Relaxed structures: Pnma Ni2Si(100) on P21 HfZrO4(001) [ferroelectric hafnia (100)]

2 cells of Ni2Si(100) on 2 of HfZrO4(001), with [010] along [110]; the film is strained by +2.1% and −3.5% in the plane and +1.2% along its normal. The learned potential PET-MAD placed the film on the substrate, for up to three pairs of terminations. DFT then relaxed up to 6 Å on each side of the interface, with the rest of the substrate held and the rest of the film rigid, and the same atoms of each slab alone.

The strained slab of Pnma Ni2Si(100) alone (40 Ni and 20 Si atoms), relaxed in r2SCAN+rVV10:
60
Lattice="5.0394 5.0603 0 -5.0394 5.0603 0 0 0 25.6" pbc="T T F"
Ni -0.241 3.657 7.114
Ni 2.278 6.188 7.114
Ni -3.877 4.78 7.41
Ni -1.357 7.31 7.41
Si 1.536 1.874 7.923
Si 4.057 4.403 7.928
Si -2.271 3.165 7.955
Si 0.249 5.695 7.954
Ni -0.612 1.499 8.227
Ni 1.908 4.029 8.227
Ni -1.878 5.3 8.677
Ni 0.643 7.829 8.677
Ni -0.147 3.559 9.484
Ni 2.373 6.089 9.484
Ni -4.333 5.233 9.85
Ni -1.813 7.764 9.85
Ni -2.538 3.432 10.332
Ni -0.018 5.962 10.332
Si -0.886 1.772 10.64
Si 1.634 4.302 10.64
Si -2.203 5.625 10.909
Si 0.317 8.155 10.909
Ni 1.235 2.175 11.336
Ni 3.754 4.705 11.336
Ni -0.59 4.006 11.868
Ni 1.929 6.537 11.868
Ni -3.857 4.754 12.301
Ni -1.337 7.284 12.301
Ni -0.636 1.524 12.952
Ni 1.884 4.054 12.952
Si -2.268 3.157 13.156
Si 0.252 5.687 13.156
Si 1.513 1.893 13.559
Si 4.032 4.423 13.559
Ni -1.892 5.315 13.773
Ni 0.627 7.845 13.773
Ni -0.131 3.543 14.33
Ni 2.389 6.073 14.33
Ni -4.266 5.169 14.781
Ni -1.746 7.699 14.781
Ni -2.531 3.424 15.435
Ni -0.011 5.954 15.435
Si -0.899 1.783 15.573
Si 1.621 4.313 15.573
Ni 1.247 2.161 16.106
Ni 3.766 4.691 16.106
Si -2.145 5.564 16.09
Si 0.375 8.094 16.09
Ni -0.484 3.898 16.832
Ni 2.036 6.428 16.832
Ni -4.026 4.922 17.276
Ni -1.507 7.452 17.276
Ni -0.682 1.563 17.844
Ni 1.838 4.093 17.844
Si -2.312 3.205 17.999
Si 0.208 5.735 17.999
Si 1.497 1.907 18.401
Si 4.017 4.437 18.401
Ni -1.927 5.345 18.43
Ni 0.593 7.875 18.43

The interface (16 Hf, 40 Ni, 64 O, 20 Si and 16 Zr atoms), relaxed in r2SCAN+rVV10:
156
Lattice="5.0394 5.0603 0 -5.0394 5.0603 0 0 0 48" pbc="T T F"
O -0.033 1.251 7.346
O -0.033 6.311 7.346
O -2.488 3.938 7.52
O 2.551 3.938 7.52
Zr -1.22 2.526 8.303
Zr -1.22 7.587 8.303
Zr -3.819 5.111 8.454
Zr 1.22 5.111 8.454
O -2.753 6.674 9.156
O 2.286 6.674 9.156
O -0.081 3.786 9.427
O -0.081 8.847 9.427
O -0.124 1.265 9.95
O -0.124 6.325 9.95
O -2.727 4.186 10.274
O 2.312 4.186 10.274
Hf 1.201 2.529 10.881
Hf 1.201 7.589 10.881
Hf -1.18 5.081 11.198
Hf 3.86 5.081 11.198
O -2.212 6.807 11.775
O 2.828 6.807 11.775
O 0.189 3.791 12.184
O 0.189 8.852 12.184
O 0.182 1.266 12.501
O 0.182 6.327 12.501
O -2.145 4.362 12.987
O 2.894 4.362 12.987
Zr -1.181 2.51 13.518
Zr -1.181 7.57 13.518
Zr -3.864 5.04 13.848
Zr 1.175 5.04 13.848
O -2.9 6.892 14.378
O 2.14 6.892 14.378
O -0.198 3.784 14.921
O -0.198 8.844 14.921
O -0.207 1.252 15.091
O -0.206 6.313 15.091
O -2.866 4.335 15.616
O 2.173 4.335 15.616
Hf 1.164 2.516 16.138
Hf 1.164 7.576 16.138
Hf -1.168 5.046 16.474
Hf 3.871 5.046 16.474
O -2.177 6.865 16.996
O 2.862 6.865 16.996
O 0.202 3.782 17.521
O 0.202 8.843 17.521
O 0.193 1.254 17.691
O 0.193 6.314 17.691
O -2.144 4.362 18.234
O 2.895 4.362 18.234
Zr -1.18 2.51 18.764
Zr -1.18 7.57 18.764
Zr -3.863 5.04 19.095
Zr 1.176 5.04 19.095
O -2.899 6.892 19.625
O 2.141 6.892 19.625
O -0.196 3.784 20.168
O -0.196 8.844 20.168
O -0.205 1.252 20.338
O -0.205 6.313 20.338
O -2.865 4.335 20.863
O 2.174 4.335 20.863
Hf 1.165 2.516 21.385
Hf 1.165 7.576 21.385
Hf -1.167 5.046 21.721
Hf 3.872 5.046 21.721
O -2.176 6.865 22.242
O 2.863 6.865 22.242
O 0.198 3.789 22.725
O 0.194 8.848 22.718
O 0.173 1.245 23.021
O 0.181 6.311 23.019
O -2.164 4.309 23.47
O 2.879 4.317 23.477
Zr -1.18 2.528 24.044
Zr -1.196 7.58 24.036
Zr -3.847 5.012 24.352
Zr 1.201 5.041 24.353
O -2.847 6.789 24.897
O 2.244 6.784 24.961
O -0.073 3.734 25.299
O -0.078 8.759 25.276
O -0.147 1.172 25.848
O -0.109 6.224 25.831
O -2.715 4.184 26.12
O 2.302 4.172 26.125
Hf 1.249 2.519 26.673
Hf 1.2 7.62 26.702
Hf -1.168 4.981 27.061
Hf 3.76 5.079 27.082
O -2.291 6.647 27.561
O 2.486 6.487 27.726
O -0.107 3.456 27.814
O 0.114 8.916 27.777
Ni -1.427 6.728 29.26
Ni -4.109 4.4 29.37
Ni 2.018 5.91 29.57
Ni -0.525 3.323 29.66
Si -2.136 4.918 30.342
Ni 1.286 1.583 30.448
Ni 3.736 4.075 30.373
Si 0.401 7.492 30.391
Si -0.907 1.203 30.496
Si 1.569 3.799 30.488
Ni -0.001 5.376 31.021
Ni -2.518 2.825 31.061
Ni -4.288 4.586 31.71
Ni -1.716 7.104 31.68
Ni -0.079 2.929 32.078
Ni 2.446 5.452 32.057
Ni -1.872 4.72 32.679
Ni 0.657 7.248 32.711
Si -3.514 6.377 32.881
Si -1.01 8.895 32.886
Si 0.307 5.063 33.238
Si -2.21 2.536 33.27
Ni -0.605 0.912 33.557
Ni 1.915 3.444 33.559
Ni -3.845 4.186 34.12
Ni -1.328 6.705 34.116
Ni -0.521 3.375 34.559
Ni 1.992 5.894 34.557
Ni 1.277 1.557 35.198
Ni 3.796 4.087 35.198
Si -2.131 4.984 35.402
Si 0.389 7.514 35.402
Si -0.872 1.188 35.804
Si 1.648 3.718 35.804
Ni -2.506 2.826 36.019
Ni 0.014 5.356 36.019
Ni -4.268 4.598 36.576
Ni -1.748 7.128 36.576
Ni -0.133 2.972 37.027
Ni 2.387 5.502 37.027
Ni -1.868 4.717 37.681
Ni 0.652 7.247 37.681
Si -3.5 6.358 37.819
Si -0.98 8.888 37.819
Si -2.253 2.577 38.336
Si 0.266 5.107 38.336
Ni -0.606 0.919 38.352
Ni 1.914 3.45 38.352
Ni -3.915 4.243 39.078
Ni -1.395 6.773 39.078
Ni -0.372 3.219 39.522
Ni 2.147 5.749 39.522
Ni 1.323 1.517 40.09
Ni 3.842 4.048 40.09
Si -2.087 4.936 40.245
Si 0.433 7.466 40.245
Si -0.856 1.174 40.647
Si 1.663 3.704 40.647
Ni -2.472 2.796 40.676
Ni 0.048 5.326 40.676

The interface (16 Hf, 40 Ni, 64 O, 20 Si and 16 Zr atoms), relaxed in r2SCAN+rVV10:
156
Lattice="5.0394 5.0603 0 -5.0394 5.0603 0 0 0 48" pbc="T T F"
O 0.007 1.216 7.46
O 0.007 6.276 7.46
O -2.554 3.902 7.649
O 2.485 3.902 7.649
Hf 1.207 2.496 8.389
Hf 1.207 7.556 8.389
Hf -1.23 5.092 8.571
Hf 3.81 5.092 8.571
O -2.33 6.633 9.255
O 2.71 6.633 9.255
O 0.101 3.769 9.497
O 0.101 8.83 9.497
O 0.096 1.246 10.043
O 0.096 6.306 10.043
O -2.263 4.206 10.384
O 2.776 4.206 10.384
Zr -1.208 2.51 10.999
Zr -1.208 7.57 10.999
Zr -3.85 5.065 11.291
Zr 1.189 5.065 11.291
O -2.867 6.83 11.881
O 2.172 6.829 11.881
O -0.178 3.786 12.314
O -0.178 8.846 12.314
O -0.197 1.26 12.618
O -0.196 6.321 12.618
O -2.868 4.335 13.097
O 2.172 4.335 13.097
Hf 1.163 2.516 13.619
Hf 1.163 7.576 13.619
Hf -1.169 5.046 13.954
Hf 3.87 5.046 13.954
O -2.179 6.865 14.476
O 2.861 6.865 14.476
O 0.201 3.782 15.002
O 0.201 8.843 15.002
O 0.192 1.254 15.171
O 0.192 6.314 15.171
O -2.145 4.362 15.714
O 2.894 4.362 15.714
Zr -1.181 2.51 16.245
Zr -1.181 7.57 16.245
Zr -3.864 5.04 16.575
Zr 1.175 5.04 16.575
O -2.9 6.892 17.105
O 2.14 6.892 17.105
O -0.198 3.784 17.648
O -0.198 8.844 17.648
O -0.207 1.252 17.818
O -0.206 6.313 17.818
O -2.866 4.335 18.344
O 2.173 4.335 18.344
Hf 1.164 2.516 18.866
Hf 1.164 7.576 18.866
Hf -1.168 5.046 19.201
Hf 3.871 5.046 19.201
O -2.177 6.865 19.723
O 2.862 6.865 19.723
O 0.202 3.782 20.248
O 0.202 8.843 20.248
O 0.193 1.254 20.418
O 0.193 6.314 20.418
O -2.144 4.362 20.961
O 2.895 4.362 20.961
Zr -1.18 2.51 21.492
Zr -1.18 7.57 21.492
Zr -3.863 5.04 21.822
Zr 1.176 5.04 21.822
O -2.899 6.892 22.352
O 2.141 6.892 22.352
O -0.186 8.85 22.844
O -0.189 3.784 22.87
O -0.186 1.252 23.12
O -0.222 6.317 23.112
O -2.855 4.324 23.569
O 2.193 4.271 23.583
Hf 1.177 2.501 24.133
Hf 1.173 7.588 24.126
Hf -1.169 5.023 24.447
Hf 3.853 5.03 24.468
O 2.842 6.827 24.968
O -2.306 6.696 25.193
O 0.152 3.75 25.426
O 0.081 8.757 25.394
O 0.183 6.271 25.745
O 0.141 1.213 25.824
O -2.292 4.172 26.114
O 2.829 4.327 26.194
Zr -1.223 2.515 26.736
Zr -1.124 7.67 26.792
Zr 1.137 4.993 27.07
Zr -3.54 5.319 27.109
O 1.876 2.332 27.678
O 2.293 6.655 27.658
O -0.396 3.969 27.933
O -0.097 9.249 27.893
Ni -1.148 5.574 28.826
Ni 0.922 7.538 28.77
Si -2.936 7.055 29.412
Ni 2.972 6.175 29.543
Si -0.434 9.562 29.583
Ni 0.408 3.649 29.737
Ni -3.238 4.855 30.066
Si 0.812 5.783 30.194
Si -1.681 3.178 30.33
Ni -0.883 7.446 30.309
Ni 0.071 1.458 30.709
Ni 2.501 4.116 30.801
Ni -0.978 5.049 31.401
Ni 1.498 7.594 31.36
Ni -2.752 6.841 31.898
Ni -0.238 9.359 31.916
Si 3.199 5.97 32.008
Si 0.645 3.371 32.056
Si -3.121 4.681 32.421
Si -0.613 7.202 32.565
Ni 1.067 5.541 32.732
Ni -1.496 3.019 32.776
Ni 0.288 1.249 33.289
Ni 2.799 3.79 33.314
Ni -1.437 5.48 33.792
Ni 1.108 8.05 33.788
Ni 0.367 3.7 34.395
Ni 2.886 6.23 34.395
Si 1.999 2.066 34.599
Si 4.519 4.596 34.599
Si -1.782 3.33 35.001
Si 0.738 5.861 35.001
Ni -3.412 4.967 35.205
Ni -0.892 7.497 35.205
Ni -0.137 1.679 35.764
Ni 2.383 4.209 35.764
Ni -1.046 5.117 36.244
Ni 1.474 7.647 36.244
Ni -2.792 6.875 36.844
Ni -0.273 9.405 36.844
Si 0.609 3.46 36.982
Si 3.129 5.99 36.982
Si -3.191 4.75 37.533
Si -0.671 7.28 37.533
Ni -1.552 3.099 37.602
Ni 0.967 5.629 37.602
Ni 0.219 1.32 38.213
Ni 2.739 3.85 38.213
Ni -1.386 5.471 38.746
Ni 1.134 8.001 38.746
Ni 0.314 3.759 39.211
Ni 2.833 6.289 39.211
Si 1.879 2.189 39.817
Si 4.399 4.719 39.817
Si -1.84 3.393 39.921
Ni -3.474 5.037 39.916
Si 0.68 5.923 39.921
Ni -0.954 7.567 39.916
Ni -0.251 1.796 40.552
Ni 2.269 4.327 40.552

The strained slab of Pnma Ni2Si(100) alone (40 Ni and 20 Si atoms), relaxed in r2SCAN+rVV10:
60
Lattice="5.0394 5.0603 0 -5.0394 5.0603 0 0 0 25.6" pbc="T T F"
Ni -1.443 5.425 6.976
Ni 1.077 7.955 6.976
Si -1.823 3.278 7.615
Ni 0.39 3.588 7.637
Si 0.697 5.808 7.615
Ni 2.91 6.119 7.637
Si -3.009 6.995 7.622
Si -0.489 9.525 7.622
Ni -3.393 4.853 8.308
Ni -0.874 7.383 8.308
Ni -0.069 1.52 8.814
Ni 2.451 4.051 8.814
Ni -0.929 4.91 9.341
Ni 1.591 7.44 9.341
Ni -2.727 6.714 9.938
Ni -0.207 9.244 9.938
Si 0.667 3.308 10.059
Si 3.187 5.838 10.059
Si -3.054 4.514 10.496
Si -0.534 7.044 10.496
Ni -1.439 2.89 10.77
Ni 1.081 5.42 10.77
Ni 0.328 1.115 11.318
Ni 2.848 3.645 11.318
Ni -1.358 5.343 11.8
Ni 1.162 7.873 11.8
Ni 0.434 3.538 12.402
Ni 2.954 6.068 12.402
Si -2.973 6.964 12.606
Si -0.453 9.494 12.606
Si -1.714 3.168 13.009
Si 0.806 5.699 13.009
Ni -3.345 4.805 13.212
Ni -0.825 7.335 13.212
Ni -0.069 1.516 13.771
Ni 2.451 4.046 13.771
Ni -0.978 4.955 14.252
Ni 1.542 7.485 14.252
Ni -2.725 6.713 14.852
Ni -0.205 9.243 14.852
Si 0.677 3.298 14.989
Si 3.197 5.828 14.989
Si -3.123 4.588 15.541
Si -0.603 7.118 15.541
Ni -1.485 2.937 15.609
Ni 1.035 5.467 15.609
Ni 0.287 1.157 16.221
Ni 2.806 3.688 16.221
Ni -1.318 5.308 16.754
Ni 1.201 7.839 16.754
Ni 0.381 3.597 17.219
Ni 2.901 6.127 17.219
Si 1.947 2.026 17.824
Si 4.466 4.557 17.824
Si -1.772 3.231 17.928
Ni -3.406 4.875 17.924
Si 0.748 5.761 17.928
Ni -0.887 7.405 17.924
Ni -0.183 1.634 18.56
Ni 2.337 4.165 18.56
